Relaxed structures from a DFT study of an O vacancy near the interface of HfO2 on Si(001)

They can include metastable forms and reference structures, such as a clean host or a free molecule. Learned potentials proposed many of the starting structures, and made any amorphous part.

A periodic cell (H4Hf39O89Si104), relaxed in r2SCAN:
236
Lattice="10.8885 0 0 0 10.8885 0 -0.3885 -0.5417 31.6355" pbc="T T T"
O 1.407 9.4 0.12
O 1.254 4.192 0.241
Si 7.691 8.398 0.393
Si 0.201 10.488 0.395
Si 5.474 10.768 0.489
Si 2.424 3.071 0.558
Si 0.014 5.203 0.636
Si 7.516 3.191 0.747
Si 5.884 4.972 0.714
Si 2.459 8.264 0.67
Si 1.259 1.329 1.692
Si 9.387 9.486 1.707
Si 6.634 1.369 1.907
Si 9.364 4.047 1.944
Si 4.026 4.108 1.914
Si 1.193 6.78 1.935
Si 6.74 6.807 1.889
Si 3.996 9.539 1.877
Si 8.101 0.001 3.145
Si 2.609 0.043 3.179
Si 10.779 2.629 3.171
Si 2.643 5.471 3.249
Si 5.34 8.152 3.229
Si 10.698 8.171 3.207
Si 5.279 2.691 3.303
Si 8.107 5.501 3.3
Si 1.257 4.053 4.535
Si 6.729 9.539 4.539
Si 1.221 9.551 4.528
Si 3.93 1.347 4.638
Si 9.425 1.329 4.576
Si 6.688 4.099 4.589
Si 3.968 6.831 4.618
Si 9.443 6.834 4.662
Si 5.354 -0.01 5.928
Si 10.775 -0.006 5.947
Si 8.066 2.722 5.923
Si -0.065 5.435 5.939
Si 2.585 8.2 5.926
Si 2.59 2.736 5.965
Si 5.332 5.456 5.962
Si 8.055 8.202 5.959
Si 1.231 1.373 7.307
Si 6.702 1.365 7.304
Si 3.969 4.096 7.327
Si 9.433 4.088 7.28
Si 1.269 6.814 7.32
Si 6.698 6.833 7.304
Si 3.974 9.536 7.286
Si 9.418 9.541 7.332
Si 2.623 0.024 8.634
Si 8.083 5.469 8.628
Si 8.058 0.016 8.692
Si 5.344 2.729 8.675
Si 10.776 2.744 8.665
Si 2.63 5.467 8.703
Si -0.107 8.176 8.68
Si 5.323 8.177 8.66
Si 3.953 1.371 10.029
Si 9.424 1.399 10.037
Si 1.252 4.091 10.045
Si 6.729 4.126 9.993
Si 9.426 6.799 10.037
Si 6.667 9.534 10.037
Si 1.28 9.561 10.005
Si 4.008 6.825 10.065
Si 5.294 0.012 11.395
Si -0.057 0.058 11.365
Si 2.615 2.737 11.418
Si 8.081 2.799 11.376
Si 5.383 5.439 11.405
Si -0.083 5.463 11.415
Si 8.017 8.133 11.374
Si 2.635 8.217 11.38
Si 9.428 9.543 12.593
Si 6.628 1.48 12.654
Si 1.323 6.832 12.735
Si 1.27 1.397 12.831
Si 4.002 4.093 12.764
Si 9.454 4.113 12.805
Si 6.709 6.77 12.832
Si 3.95 9.55 12.815
Si 8.054 0.094 13.805
Si -0.109 8.212 13.965
Si 2.748 5.525 14.129
Si 5.277 8.116 14.147
Si 2.604 0.036 14.23
Si 5.302 2.73 14.182
Si -0.029 2.827 14.215
Si 8.111 5.418 14.229
Si 6.726 9.641 15.13
Si 9.32 1.374 15.283
Si 9.597 6.826 15.436
Si 1.245 9.418 15.444
Si 6.686 4.057 15.596
Si 1.397 4.268 15.565
Si 3.97 1.369 15.672
Si 3.962 6.856 15.713
Si 8.172 8.377 16.382
Si 10.429 -0.265 16.472
Si 5.575 -0.016 16.751
Si 7.731 2.282 16.77
Si 0.545 6.12 16.808
Si 2.976 3.145 16.949
Si 2.209 7.92 16.985
Si 5.285 5.29 17.085
O 9.247 9.52 17.145
O 6.717 1.067 17.313
O 7.101 7.722 17.382
O 4.198 4.108 17.604
O 5.052 9.812 17.928
O 10.659 0.434 17.963
H 8.409 2.823 17.974
O 0.072 5.57 18.276
O 2.328 2.828 18.429
O 2.464 0.24 18.523
O 5.956 5.758 18.53
Hf 5.955 8.079 18.979
Hf 9.297 10.22 19.18
Hf 1.08 1.424 19.297
Hf 3.289 9.611 19.357
O 3.922 7.543 19.494
O 7.61 9.197 19.453
H 1.458 9.039 19.645
O 10.537 2.878 19.725
O 8.195 0.872 19.818
O 5.105 1.732 19.827
Hf 10.097 4.879 19.876
O 8.613 6.289 19.871
Hf 3.778 3.185 20.135
O 10.033 8.719 20.252
Hf 6.871 5.237 20.433
O 8.342 3.81 20.46
O 5.163 9.623 20.478
O -0.224 0.319 20.619
O 2.357 4.635 20.559
Hf 6.34 0.44 20.677
O 6.493 7.25 20.801
O 4.855 4.831 20.85
O 2.152 2.018 20.95
Hf 3.188 6.511 21.075
Hf 9.152 2.063 21.209
Hf 8.394 7.917 21.223
O 2.641 10.262 21.264
Hf 0.726 9.444 21.468
O 0.18 5.186 21.567
O 1.438 7.522 21.642
O 7.448 9.832 21.898
O 7.232 1.853 21.989
O 4.007 2.822 22.242
Hf 1.572 3.761 22.299
O 4.28 7.57 22.3
O 9.013 6.319 22.436
O 5.179 0.321 22.525
O 10.586 2.728 22.507
O 6.8 5.018 22.451
Hf 3.167 0.82 22.627
Hf 5.565 8.952 22.734
O 9.995 8.651 22.777
O 3.034 5.332 22.925
Hf 0.049 6.665 23.024
Hf 4.989 4.423 23.191
O 9.092 0.694 23.348
O 7.326 7.94 23.314
O 0.937 10.467 23.296
O 1.939 2.125 23.586
Hf 8.483 9.701 23.768
Hf 6.751 1.449 23.938
Hf 0.109 1.365 24.039
O 0.819 4.954 24.032
Hf 7.739 5.97 24.044
O 3.262 -0.376 24.334
O 6.134 3.244 24.292
O 1.56 7.624 24.343
O 6.571 10.341 24.448
O 5.629 5.937 24.531
O 4.906 8.523 24.716
O 9.87 6.587 24.847
Hf 2.601 5.899 24.926
O 3.632 4.115 25.095
O 8.498 4.377 25.17
Hf 1.591 9.507 25.191
O 4.992 1.363 25.434
O 0.164 2.77 25.477
O 7.907 1.453 25.692
O 8.805 9.551 25.704
O 0.69 0.342 25.769
Hf 10.452 4.715 25.756
Hf 4.767 10.274 25.782
O 7.576 6.978 25.881
Hf 5.596 7.222 26.114
Hf 4.255 2.885 26.481
O 1.361 5.541 26.502
O 3.583 6.767 26.488
Hf 9.359 7.698 26.588
O 0.285 8.646 26.69
O 3.035 9.445 26.68
Hf 7.693 3.233 26.757
O 5.835 4.113 26.86
O 6.156 9.182 27.003
Hf 7.931 -0.16 27.274
Hf 0.39 1.765 27.327
O 9.686 3.31 27.302
O 2.383 2.644 27.368
O 9.848 5.917 27.495
O 9.754 0.425 27.837
O 4.424 0.351 27.856
O 7.041 1.673 27.961
Hf 2.202 6.557 28.085
O 6.003 6.719 28.138
O 8.834 8.831 28.215
O 1.37 0.163 28.509
Hf 3.058 9.868 28.642
O 7.75 4.293 28.68
O 3.565 5.231 28.704
Hf -0.136 9.672 28.686
O 4.651 2.917 28.758
Hf 5.768 4.843 28.852
O 1.607 8.392 28.917
Hf 9.95 4.537 29.011
O 6.909 -0.456 29.131
O 0.4 2.894 29.09
Hf 5.573 1.136 29.248
Hf 2.368 3.563 29.193
O 1.079 5.289 29.163
Hf 6.371 8.47 29.196
O 4.406 8.591 29.325
O 7.514 7.368 30.495
O 10.203 10.211 30.512
O 2.733 2.362 30.731
O 4.595 0.124 30.759
O 5.396 4.838 30.781
H 7.331 2.288 30.909
O 9.741 5.065 30.909
H 2.715 7.04 31.146
O 6.169 9.06 31.599

A periodic cell (H4Hf39O89Si104, charge +2), relaxed in r2SCAN:
236
Lattice="10.8885 0 0 0 10.8885 0 -0.3885 -0.5417 31.6355" pbc="T T T"
O 1.292 9.333 0.124
O 1.202 4.158 0.242
Si 7.613 8.348 0.365
Si 0.14 10.474 0.417
Si 5.324 10.68 0.394
Si 2.392 3.058 0.55
Si 7.426 3.163 0.707
Si 5.81 4.96 0.706
Si 10.869 5.177 0.668
Si 2.36 8.209 0.666
Si 1.222 1.301 1.684
Si 9.299 9.456 1.678
Si 6.514 1.312 1.803
Si 9.294 3.998 1.909
Si 3.963 4.093 1.923
Si 6.679 6.772 1.886
Si 3.904 9.48 1.859
Si 1.133 6.737 1.973
Si 7.99 -0.039 3.093
Si 10.712 2.585 3.147
Si 2.543 0 3.17
Si 5.268 8.109 3.215
Si 10.611 8.138 3.194
Si 5.209 2.635 3.263
Si 2.579 5.429 3.273
Si 8.045 5.449 3.28
Si 9.339 1.279 4.531
Si 1.183 3.999 4.529
Si 1.147 9.506 4.511
Si 6.653 9.496 4.52
Si 3.871 1.297 4.62
Si 6.623 4.038 4.557
Si 3.908 6.788 4.621
Si 9.374 6.783 4.646
Si 5.284 -0.06 5.916
Si 10.692 -0.055 5.916
Si 2.522 2.676 5.948
Si 7.998 2.669 5.898
Si 5.27 5.393 5.942
Si 10.752 5.383 5.927
Si 7.981 8.148 5.939
Si 2.512 8.154 5.914
Si 1.158 1.311 7.284
Si 6.638 1.311 7.284
Si 3.903 4.035 7.308
Si 9.363 4.029 7.261
Si 1.203 6.758 7.303
Si 6.634 6.767 7.285
Si 3.903 9.483 7.273
Si 9.351 9.483 7.309
Si 2.543 -0.042 8.622
Si 10.709 2.684 8.642
Si 8.016 5.403 8.617
Si 5.255 8.111 8.633
Si 7.992 -0.043 8.667
Si 5.278 2.667 8.658
Si 2.562 5.405 8.679
Si 10.715 8.114 8.662
Si 3.886 1.302 10.006
Si 9.364 1.333 10.012
Si 1.182 4.031 10.021
Si 6.663 4.056 9.986
Si 9.364 6.735 10.021
Si 3.94 6.759 10.038
Si 1.212 9.484 10.003
Si 6.608 9.463 10.004
Si -0.14 -0.021 11.35
Si 5.233 -0.07 11.361
Si 2.54 2.667 11.384
Si 8.026 2.724 11.359
Si 5.312 5.382 11.382
Si 10.743 5.399 11.404
Si 2.576 8.134 11.377
Si 7.954 8.069 11.352
Si 6.587 1.373 12.618
Si 9.347 9.471 12.6
Si 3.932 4.019 12.721
Si 1.264 6.753 12.747
Si 1.195 1.321 12.789
Si 9.39 4.05 12.789
Si 6.642 6.713 12.806
Si 3.908 9.464 12.798
Si 7.961 -0.011 13.845
Si 10.708 8.143 13.965
Si 5.262 2.65 14.088
Si 2.678 5.4 14.135
Si 2.558 -0.03 14.169
Si -0.111 2.727 14.181
Si 8.027 5.361 14.197
Si 5.249 8.058 14.163
Si 9.237 1.306 15.275
Si 6.661 9.56 15.252
Si 9.496 6.762 15.426
Si 1.166 9.423 15.418
Si 6.615 3.952 15.517
Si 3.956 1.295 15.559
Si 1.33 4.089 15.564
Si 3.995 6.695 15.693
Si 10.393 -0.241 16.52
Si 8.198 8.361 16.483
Si 0.391 5.905 16.734
Si 2.053 7.647 16.667
Si 5.458 -0.031 16.82
Si 7.655 2.244 16.753
Si 2.967 2.968 16.907
Si 5.272 5.098 17.083
O 9.266 9.526 17.217
O 6.596 1.083 17.326
O 4.104 3.994 17.635
O 7.239 7.716 17.608
H 8.325 2.839 17.936
O 10.604 0.569 17.97
O 4.791 9.889 18.023
H 2.175 8.154 18.07
O 0.059 5.504 18.279
O 2.464 2.361 18.367
O 6.092 5.456 18.451
Hf 5.978 8.32 18.982
Hf 9.209 10.419 19.208
O 7.324 9.804 19.281
Hf 1.004 1.463 19.431
O 4.082 7.511 19.423
O 1.603 10.381 19.482
O 8.241 1.159 19.837
O 5.09 1.65 19.854
O -0.232 2.976 19.879
O 8.772 6.375 19.926
Hf 3.269 9.368 19.894
Hf 10.238 4.986 20.006
Hf 3.846 3.154 20.122
O 9.969 8.904 20.238
Hf 6.943 5.321 20.342
O 8.453 3.954 20.524
O 2.392 4.569 20.477
O 5.159 9.651 20.638
Hf 6.444 0.477 20.684
O 6.653 7.38 20.656
O 10.512 0.5 20.817
O 4.906 4.864 20.786
O 1.903 8.017 20.905
O 2.229 1.98 20.987
Hf 3.288 6.443 21.014
Hf 9.15 2.192 21.35
Hf 8.539 7.875 21.331
Hf 0.699 9.712 21.488
O 0.481 5.555 21.582
O 2.766 10.255 21.679
O 7.584 9.85 21.855
O 7.232 1.94 22.013
O 4.04 2.936 22.244
O 4.441 7.518 22.21
Hf 1.663 3.825 22.334
O 6.82 5.183 22.397
O 9.108 6.278 22.514
O 5.292 0.383 22.604
O -0.253 2.934 22.589
Hf 3.32 0.945 22.75
O 10.121 8.642 22.725
Hf 5.653 8.972 22.757
O 3.066 5.407 22.894
Hf 5.066 4.531 23.167
Hf 0.097 6.737 23.205
O 7.439 7.976 23.308
O 0.788 -0.364 23.388
O 9.084 0.858 23.406
O 1.976 2.21 23.62
Hf 8.561 9.805 23.792
Hf 6.812 1.514 23.983
Hf 0.142 1.491 24.106
O 0.898 5.01 24.097
Hf 7.775 5.972 24.092
O 6.208 3.345 24.233
O 1.649 7.723 24.223
O 3.234 -0.217 24.446
O 6.707 10.373 24.429
O 5.676 6.02 24.541
O 4.926 8.639 24.69
O 9.93 6.629 24.913
Hf 2.683 5.96 24.963
O 3.696 4.196 25.108
O 8.57 4.425 25.238
Hf 1.6 9.599 25.262
O 5.068 1.437 25.441
O 0.254 2.858 25.557
O 8.889 9.613 25.717
O 0.722 0.437 25.816
O 7.934 1.502 25.769
Hf 10.533 4.782 25.846
Hf 4.751 10.355 25.838
O 7.638 7.06 25.865
Hf 5.659 7.326 26.118
Hf 4.315 2.955 26.512
O 1.44 5.694 26.536
O 3.656 6.884 26.472
Hf 9.397 7.769 26.648
O 0.338 8.688 26.692
O 3.049 9.552 26.742
Hf 7.78 3.273 26.852
O 5.919 4.133 26.882
O 6.183 9.242 26.997
Hf 7.981 -0.119 27.332
Hf 0.456 1.83 27.405
O 2.455 2.718 27.401
O 9.769 3.383 27.37
O 9.9 5.989 27.543
O 4.482 0.412 27.875
O 9.796 0.499 27.877
O 7.099 1.701 28.052
Hf 2.351 6.697 28.146
O 6.1 6.744 28.091
O 8.885 8.909 28.241
O 1.415 0.24 28.56
O 7.816 4.333 28.732
O 3.669 5.281 28.65
Hf -0.085 9.746 28.746
O 4.722 2.958 28.782
Hf 3.119 9.966 28.776
Hf 5.845 4.892 28.879
O 1.624 8.505 28.975
O 0.493 2.99 29.136
Hf 10.06 4.626 29.07
O 6.89 -0.46 29.168
Hf 2.461 3.65 29.221
O 1.187 5.395 29.182
O 4.31 8.404 29.152
Hf 6.308 8.47 29.21
Hf 5.622 1.179 29.301
O 7.449 7.324 30.461
O 10.188 10.279 30.534
O 4.395 -0.084 30.578
O 2.772 2.405 30.745
H 7.223 2.286 30.849
O 5.343 4.871 30.781
O 9.76 5.137 30.941
H 2.619 6.994 31.135
O 6.04 8.976 31.511

A periodic cell (H4Hf39O89Si104, charge +1, net moment 1 μB), relaxed in r2SCAN:
236
Lattice="10.8885 0 0 0 10.8885 0 -0.3885 -0.5417 31.6355" pbc="T T T"
O 1.304 9.353 0.135
O 1.206 4.183 0.227
Si 7.625 8.372 0.385
Si 0.138 10.483 0.413
Si 5.334 10.696 0.406
Si 2.379 3.069 0.561
Si 10.855 5.191 0.637
Si 7.421 3.176 0.726
Si 5.811 4.977 0.727
Si 2.363 8.222 0.68
Si 1.208 1.316 1.692
Si 9.303 9.478 1.698
Si 6.511 1.328 1.824
Si 9.294 4.021 1.912
Si 3.954 4.108 1.929
Si 6.678 6.795 1.902
Si 3.906 9.498 1.871
Si 1.116 6.749 1.965
Si 7.989 -0.018 3.112
Si 2.538 0.018 3.18
Si 10.704 2.606 3.158
Si 5.265 8.129 3.232
Si 10.61 8.153 3.208
Si 5.203 2.656 3.279
Si 2.566 5.447 3.275
Si 8.043 5.468 3.293
Si 1.175 4.019 4.542
Si 1.143 9.524 4.527
Si 6.648 9.518 4.538
Si 3.862 1.318 4.635
Si 9.333 1.303 4.551
Si 6.617 4.061 4.576
Si 3.894 6.807 4.63
Si 9.369 6.803 4.664
Si 5.277 -0.038 5.934
Si 10.684 -0.035 5.933
Si 7.99 2.691 5.92
Si 10.746 5.402 5.945
Si 2.505 8.172 5.932
Si 2.512 2.697 5.965
Si 5.257 5.418 5.959
Si 7.973 8.169 5.956
Si 1.148 1.333 7.304
Si 6.628 1.333 7.306
Si 3.891 4.057 7.327
Si 9.356 4.052 7.285
Si 1.193 6.778 7.324
Si 6.621 6.797 7.305
Si 3.896 9.503 7.291
Si 9.34 9.506 7.33
Si 2.536 -0.021 8.638
Si 8.004 5.433 8.632
Si 7.98 -0.021 8.692
Si 5.265 2.692 8.677
Si 10.701 2.704 8.668
Si 2.549 5.425 8.704
Si 5.244 8.139 8.663
Si 10.701 8.134 8.68
Si 3.872 1.326 10.025
Si 9.351 1.354 10.039
Si 6.65 4.089 9.998
Si 9.345 6.762 10.044
Si 1.201 9.504 10.015
Si 6.591 9.498 10.041
Si 1.169 4.052 10.055
Si 3.927 6.779 10.063
Si 5.215 -0.025 11.396
Si 10.744 -0.005 11.363
Si 2.535 2.685 11.41
Si 8.009 2.759 11.367
Si 5.302 5.403 11.403
Si 10.716 5.421 11.425
Si 7.937 8.097 11.377
Si 2.553 8.15 11.389
Si 6.567 1.44 12.647
Si 9.342 9.495 12.615
Si 3.937 4.029 12.748
Si 1.186 1.335 12.809
Si 9.358 4.075 12.815
Si 6.626 6.735 12.832
Si 1.241 6.766 12.759
Si 3.88 9.488 12.805
Si 7.968 0.051 13.804
Si 10.679 8.144 13.961
Si 2.65 5.409 14.103
Si 2.539 -0.022 14.187
Si -0.132 2.74 14.177
Si 5.272 2.71 14.152
Si 7.997 5.384 14.232
Si 5.215 8.086 14.156
Si 6.668 9.609 15.167
Si 9.205 1.347 15.286
Si 9.481 6.772 15.442
Si 1.111 9.433 15.408
Si 1.306 4.111 15.537
Si 3.972 1.293 15.567
Si 6.584 4.046 15.641
Si 3.914 6.721 15.65
Si 8.126 8.364 16.409
Si 10.333 -0.249 16.483
Si 1.987 7.652 16.638
Si 0.37 5.9 16.725
Si 5.562 0 16.76
Si 7.67 2.306 16.784
Si 2.933 2.97 16.838
Si 5.128 5.235 17.127
O 9.188 9.53 17.189
O 6.631 1.122 17.377
O 7.045 7.699 17.405
O 4.048 3.996 17.639
O 10.616 0.484 17.967
H 8.387 2.85 17.968
H 2.184 8.124 18.03
O 5.016 9.908 18.023
O 2.44 2.32 18.307
O 0.08 5.444 18.274
O 5.669 5.869 18.573
Hf 5.94 8.037 19.008
Hf 9.231 10.282 19.204
Hf 0.955 1.441 19.393
O 7.66 9.117 19.464
O 1.678 10.373 19.537
O 3.828 7.926 19.622
Hf 3.657 10.02 19.693
O 10.57 2.911 19.759
O 8.685 6.269 19.787
O 8.134 0.963 19.866
Hf 3.919 3.072 19.894
O 4.517 1.029 20.009
O 5.803 3.502 19.951
Hf 10.195 4.934 19.984
O 10.123 8.826 20.22
Hf 6.934 5.091 20.359
O 3.074 4.776 20.508
O 8.528 3.891 20.676
O 6.55 7.144 20.712
O 5.4 9.603 20.718
O 10.498 0.455 20.766
Hf 6.392 0.566 20.842
O 2.145 2.121 20.955
Hf 8.453 7.889 21.124
Hf 3.154 6.76 21.169
Hf 9.208 2.094 21.353
O 0.639 5.308 21.444
Hf 0.791 9.68 21.47
O 1.463 7.748 21.602
O 2.88 10.176 21.643
O 7.56 9.972 21.91
O 7.273 1.948 22.096
O 4.097 2.95 22.233
Hf 1.841 3.794 22.306
O 9.157 6.23 22.343
O 4.416 7.609 22.333
O 6.596 5.076 22.35
O -0.171 2.844 22.529
O 5.309 0.424 22.701
Hf 3.324 0.916 22.72
O 10.063 8.666 22.711
Hf 5.684 9.026 22.819
O 3.16 5.406 22.965
Hf 0.155 6.738 23.007
O 7.452 7.958 23.191
O 0.892 -0.341 23.337
O 9.148 0.821 23.398
Hf 5.041 4.369 23.454
O 2.057 2.214 23.639
Hf 8.634 9.756 23.731
O 0.911 5.029 24.027
Hf 7.802 6.01 23.992
Hf 0.194 1.492 24.083
Hf 6.88 1.451 24.052
O 1.647 7.698 24.333
O 3.29 -0.233 24.437
O 6.34 3.293 24.449
O 6.722 10.33 24.482
O 5.746 5.984 24.574
O 9.95 6.669 24.794
O 4.95 8.604 24.756
Hf 2.656 5.982 24.973
O 3.725 4.155 25.188
O 8.576 4.473 25.169
Hf 1.644 9.587 25.264
O 5.12 1.409 25.504
O 0.281 2.872 25.524
O 8.94 9.637 25.678
O 0.747 0.431 25.803
O 8.048 1.485 25.761
Hf 10.532 4.806 25.758
O 7.666 7.104 25.763
Hf 4.785 10.33 25.87
Hf 5.691 7.292 26.142
O 1.425 5.661 26.535
O 3.671 6.847 26.495
Hf 4.327 2.888 26.616
Hf 9.437 7.781 26.565
O 0.373 8.697 26.71
Hf 7.749 3.291 26.759
O 3.071 9.548 26.757
O 5.881 4.155 26.918
O 6.223 9.233 27.032
Hf 8.009 -0.123 27.295
O 9.738 3.386 27.3
Hf 0.441 1.835 27.377
O 2.442 2.711 27.439
O 9.881 5.993 27.468
O 4.483 0.432 27.894
O 9.808 0.495 27.878
O 7.06 1.706 27.966
Hf 2.332 6.678 28.142
O 6.144 6.745 28.109
O 8.9 8.896 28.19
O 1.419 0.235 28.552
O 7.814 4.329 28.689
O 3.644 5.28 28.705
Hf -0.072 9.733 28.728
O 4.733 2.955 28.82
Hf 3.133 9.97 28.796
Hf 5.847 4.895 28.893
Hf 10.003 4.628 29.006
O 1.654 8.496 28.986
O 0.44 2.996 29.109
O 6.942 -0.431 29.177
Hf 2.401 3.659 29.247
O 1.145 5.402 29.168
O 4.373 8.451 29.172
Hf 6.364 8.493 29.21
Hf 5.661 1.179 29.31
O 7.489 7.354 30.484
O 10.188 10.256 30.522
O 4.412 -0.06 30.593
O 2.74 2.4 30.748
O 5.378 4.887 30.8
H 7.208 2.303 30.86
O 9.743 5.113 30.899
H 2.623 7.007 31.15
O 6.062 9.003 31.527

A periodic cell (H4Hf39O89Si104), relaxed in r2SCAN:
236
Lattice="10.8885 0 0 0 10.8885 0 -0.3885 -0.5417 31.6355" pbc="T T T"
O 1.426 9.412 0.129
O 1.265 4.196 0.239
Si 7.701 8.407 0.387
Si 0.213 10.49 0.405
Si 5.517 10.799 0.515
Si 2.43 3.067 0.551
Si 0.025 5.206 0.639
Si 5.9 4.967 0.714
Si 2.481 8.275 0.672
Si 7.545 3.196 0.756
Si 1.27 1.332 1.7
Si 9.403 9.48 1.713
Si 6.672 1.383 1.937
Si 4.042 4.099 1.909
Si 1.214 6.784 1.932
Si 6.753 6.809 1.884
Si 4.02 9.552 1.876
Si 9.382 4.053 1.958
Si 2.625 0.045 3.182
Si 8.127 -0.003 3.16
Si 10.795 2.632 3.181
Si 2.66 5.468 3.245
Si 5.356 8.155 3.228
Si 10.717 8.168 3.211
Si 5.295 2.695 3.313
Si 8.12 5.509 3.304
Si 1.276 4.053 4.54
Si 6.746 9.536 4.544
Si 1.239 9.551 4.532
Si 3.947 1.346 4.643
Si 9.447 1.328 4.587
Si 6.703 4.104 4.595
Si 3.985 6.829 4.616
Si 9.46 6.834 4.667
Si 5.37 -0.013 5.932
Si 8.08 2.721 5.927
Si -0.049 5.433 5.943
Si 2.602 8.196 5.928
Si 10.795 -0.008 5.954
Si 2.608 2.734 5.97
Si 5.346 5.458 5.968
Si 8.072 8.201 5.965
Si 1.25 1.371 7.312
Si 6.717 1.362 7.307
Si 3.985 4.093 7.333
Si 9.449 4.084 7.284
Si 1.285 6.812 7.324
Si 6.715 6.832 7.309
Si 3.991 9.53 7.289
Si 9.435 9.539 7.338
Si 2.636 0.016 8.637
Si 8.098 5.464 8.631
Si 8.073 0.013 8.697
Si -0.094 2.742 8.669
Si 5.36 2.724 8.68
Si 2.645 5.462 8.708
Si -0.091 8.171 8.686
Si 5.34 8.172 8.664
Si 3.963 1.364 10.028
Si 9.444 1.394 10.038
Si 6.745 4.121 9.998
Si 9.44 6.794 10.041
Si 1.297 9.55 10.015
Si 6.684 9.528 10.042
Si 1.263 4.09 10.055
Si 4.026 6.817 10.067
Si -0.045 0.048 11.369
Si 5.299 0 11.393
Si 2.628 2.73 11.419
Si 8.107 2.797 11.373
Si 5.4 5.433 11.41
Si -0.071 5.464 11.429
Si 8.031 8.124 11.38
Si 2.652 8.198 11.388
Si 6.644 1.473 12.627
Si 9.444 9.529 12.601
Si 1.28 1.391 12.83
Si 4.012 4.088 12.764
Si 9.465 4.114 12.817
Si 1.34 6.823 12.758
Si 6.725 6.762 12.843
Si 3.966 9.527 12.821
Si 8.047 0.079 13.785
Si -0.086 8.213 13.988
Si 2.612 0.016 14.217
Si 5.343 2.732 14.153
Si -0.017 2.821 14.217
Si 2.757 5.497 14.155
Si 5.29 8.095 14.166
Si 8.122 5.417 14.253
Si 6.75 9.619 15.136
Si 9.303 1.376 15.241
Si 9.634 6.813 15.456
Si 1.252 9.437 15.481
Si 4.029 1.342 15.599
Si 6.681 4.052 15.613
Si 1.418 4.225 15.604
Si 3.973 6.828 15.736
Si 8.222 8.381 16.384
Si 10.411 -0.218 16.468
Si 5.591 -0.037 16.753
Si 7.738 2.275 16.759
Si 0.575 6.096 16.837
Si 3.024 3.041 16.927
Si 2.232 7.913 16.998
Si 5.268 5.248 17.132
O 9.263 9.55 17.15
O 6.718 1.065 17.305
O 7.135 7.713 17.356
O 4.174 4.048 17.654
O 10.56 0.591 17.916
O 5.015 9.82 17.94
H 8.432 2.806 17.959
O 0.113 5.546 18.307
O 2.438 2.434 18.353
O 5.993 5.74 18.539
Hf 6.04 8.023 18.986
Hf 9.276 10.304 19.184
Hf 0.948 1.468 19.36
Hf 3.379 9.456 19.434
O 1.627 10.462 19.359
O 4.074 7.474 19.463
O 7.681 9.166 19.455
O 8.086 0.911 19.819
O 4.893 1.449 19.809
O 10.507 2.914 19.772
O 8.655 6.344 19.838
Hf 10.094 4.923 19.917
H 2.002 8.238 19.951
Hf 3.798 3.079 20.163
O 10.14 8.787 20.169
O 8.35 3.849 20.501
O 2.457 4.627 20.482
Hf 6.899 5.247 20.483
O 5.233 9.53 20.481
Hf 6.298 0.419 20.739
O 10.458 0.434 20.708
O 5.044 4.518 20.819
O 6.553 7.269 20.855
O 2.09 1.987 20.972
Hf 2.936 6.639 21.007
Hf 8.486 7.966 21.194
Hf 9.087 2.057 21.276
Hf 0.839 9.55 21.338
O 2.867 10.081 21.428
O 0.294 5.297 21.523
O 1.357 7.64 21.884
O 7.435 9.828 21.897
O 7.14 1.878 22
O 4.244 7.47 22.181
O 3.967 2.768 22.265
Hf 1.582 3.771 22.287
O 9.008 6.318 22.414
O 10.544 2.811 22.511
O 6.798 5.058 22.49
O 5.162 0.242 22.592
Hf 5.546 8.836 22.648
Hf 3.136 0.771 22.688
O 9.946 8.703 22.737
O 2.995 5.343 22.863
Hf 4.973 4.42 23.142
Hf 0.002 6.712 23.076
O 0.966 -0.341 23.174
O 9.041 0.748 23.322
O 7.32 7.958 23.357
O 1.903 2.164 23.588
Hf 8.456 9.725 23.765
Hf 0.081 1.399 24.005
Hf 6.721 1.465 23.973
O 0.787 4.973 24.027
Hf 7.715 5.998 24.058
O 6.093 3.268 24.289
O 3.177 -0.306 24.442
O 1.522 7.631 24.437
O 5.578 5.96 24.505
O 4.865 8.547 24.645
O 6.597 10.385 24.558
Hf 2.578 5.889 24.905
O 9.819 6.61 24.868
O 3.596 4.11 25.054
O 8.473 4.394 25.169
Hf 1.551 9.507 25.23
O 4.988 1.377 25.438
O 0.139 2.778 25.473
O 0.58 0.326 25.72
O 7.925 1.506 25.687
O 8.809 9.542 25.699
Hf 10.428 4.716 25.755
Hf 4.757 10.279 25.757
O 7.527 6.961 25.919
Hf 5.544 7.235 26.096
Hf 4.225 2.903 26.459
O 1.341 5.52 26.492
O 3.56 6.739 26.481
Hf 9.309 7.698 26.61
O 0.245 8.648 26.734
O 3.014 9.381 26.676
Hf 7.662 3.267 26.76
O 5.794 4.14 26.851
O 6.102 9.166 26.992
Hf 7.894 -0.139 27.228
Hf 0.349 1.763 27.309
O 2.35 2.642 27.346
O 9.66 3.317 27.3
O 9.832 5.918 27.503
O 4.37 0.345 27.84
O 9.708 0.428 27.839
O 6.99 1.69 27.926
Hf 2.157 6.545 28.073
O 5.943 6.734 28.138
O 8.78 8.836 28.224
O 1.333 0.151 28.465
Hf 3.015 9.842 28.614
O 4.607 2.926 28.735
O 7.716 4.309 28.675
O 3.527 5.237 28.714
Hf -0.182 9.675 28.684
Hf 5.725 4.857 28.844
O 1.58 8.376 28.928
Hf 9.927 4.531 29.014
O 6.878 -0.439 29.084
O 0.372 2.878 29.079
Hf 5.53 1.136 29.219
Hf 2.343 3.549 29.178
O 1.048 5.274 29.157
Hf 6.361 8.482 29.181
O 4.404 8.657 29.367
O 7.501 7.376 30.487
O 10.203 10.209 30.525
O 2.714 2.346 30.715
O 4.659 0.199 30.814
O 5.389 4.824 30.78
H 7.377 2.285 30.928
O 9.736 5.057 30.917
H 2.731 7.049 31.146
O 6.202 9.09 31.614
